Relaxed structures: In0.125Ga0.875As/In0.3125Al0.125Ga0.5625As0.875P0.125 on GaAs(001)

Each layer is strained to the substrate's lattice, and an alloy is one quasirandom cell.

Bulk In0.3125Al0.125Ga0.5625As0.875P0.125, strained in its (001) plane (2 Al, 14 As, 9 Ga, 5 In and 2 P atoms), relaxed in r2SCAN+rVV10:
32
Lattice="7.9917 0 0 0 7.9917 0 0 0 11.7423" pbc="T T T"
In 3.99 0.014 0.695
In 0.02 4.035 0.72
Ga 3.992 3.995 0.683
In 0.014 7.951 0.734
As 5.899 4.092 2.205
As 2.105 3.983 2.275
As 5.987 7.893 2.304
As 2.011 0.01 2.378
Ga 2.02 5.97 3.732
Ga 5.971 5.974 3.74
Al 2.014 2.019 3.755
In 5.983 2.016 3.761
As 4.002 5.995 5.174
As 7.982 5.985 5.152
As 0.101 1.996 5.267
As 3.898 1.991 5.285
Ga 3.998 4.027 6.609
Ga 7.985 4.02 6.614
Ga 3.953 7.955 6.644
Al 0.036 7.961 6.654
As 5.982 3.991 8.04
As 2.002 4.088 7.976
P 2.012 7.894 7.992
As 5.967 0.011 8.059
Ga 2.021 6.021 9.415
In 2.06 1.97 9.465
Ga 5.926 2.016 9.511
Ga 5.969 5.985 9.461
As 0.023 6.001 10.788
As 7.906 1.99 10.904
As 3.971 5.916 10.888
P 4.077 2.093 10.998

A superlattice of the two layers (3 Al, 46 As, 32 Ga, 13 In and 2 P atoms), relaxed in r2SCAN:
96
Lattice="7.9917 0 0 0 7.9917 0 0 0 34.8823" pbc="T T T"
In 0.042 7.947 0.692
Ga 0.052 4.048 0.755
Ga 3.954 4.03 0.794
Ga 3.944 7.948 0.774
As 6.009 4.1 2.103
As 5.918 7.889 2.161
As 1.993 4.022 2.252
As 2.063 7.975 2.306
In 5.99 2.013 3.62
Ga 5.984 5.98 3.642
Ga 2.007 2.012 3.664
Ga 2.006 5.987 3.7
As 0.081 1.997 5.139
As 3.919 2.004 5.148
As 4.009 5.982 5.089
As 7.978 5.994 5.076
Ga 0.009 4.008 6.511
Ga 3.988 4.005 6.509
Ga 0.009 7.979 6.511
Ga 3.988 7.978 6.511
As 5.994 0.001 7.913
As 2.009 4.008 7.912
As 5.984 3.993 7.898
As 1.998 7.98 7.927
Ga 2.009 2.007 9.314
Ga 5.983 2.006 9.316
Ga 2.009 5.985 9.315
Ga 5.981 5.985 9.314
As 3.997 1.989 10.748
As 0 2.068 10.692
As 0.009 5.925 10.676
As 3.984 5.997 10.734
Ga 0.015 4.006 12.147
Ga 3.988 4.002 12.138
In 0.018 7.983 12.231
Ga 3.984 7.98 12.163
As 5.99 4.071 13.516
As 2.01 3.985 13.576
As 2.128 0.016 13.726
As 5.87 7.903 13.663
Ga 2.041 5.949 15.03
Ga 2.055 2.05 15.084
In 5.953 2.04 15.109
Ga 5.943 5.939 15.07
As 0.015 5.979 16.365
As 0.114 2.002 16.511
As 3.967 5.874 16.522
As 3.895 2.122 16.666
In 0.042 4.041 18.074
Ga 3.944 4.046 18.135
In 0.061 7.937 18.05
In 3.941 7.951 18.072
As 5.914 4.088 19.553
As 6.005 7.898 19.597
As 2.069 4.019 19.696
As 1.992 7.98 19.768
Al 2.006 2.017 21.109
In 5.986 2.002 21.085
Ga 2 5.982 21.142
Ga 5.986 5.99 21.061
As 4.022 6.002 22.508
As 7.96 5.993 22.515
As 0.092 1.993 22.601
As 3.904 1.989 22.609
Ga 4.006 4.026 23.929
Ga 7.978 4.014 23.944
Al 0.03 7.969 23.985
Ga 3.96 7.958 23.968
As 2.004 4.089 25.287
P 2.011 7.899 25.296
As 5.97 0.015 25.373
As 5.982 3.987 25.362
Ga 2.018 6.03 26.711
In 2.051 1.968 26.768
Ga 5.931 2.01 26.812
Ga 5.977 5.99 26.761
As 0.025 6.007 28.088
As 7.901 1.982 28.207
As 3.975 5.933 28.163
P 4.081 2.077 28.272
Ga 3.997 3.993 29.646
In 4.005 0.015 29.727
In 0.022 4.033 29.748
In 0.007 7.949 29.784
As 2.142 3.968 31.236
As 5.87 4.099 31.181
As 2.025 0.021 31.394
As 5.982 7.886 31.363
Al 2.051 2.041 32.75
Ga 2.051 5.944 32.675
In 5.953 2.052 32.757
Ga 5.932 5.935 32.761
As 0.027 5.869 34.033
As 0.108 2.125 34.179
As 3.953 5.977 34.203
As 3.898 2.002 34.327
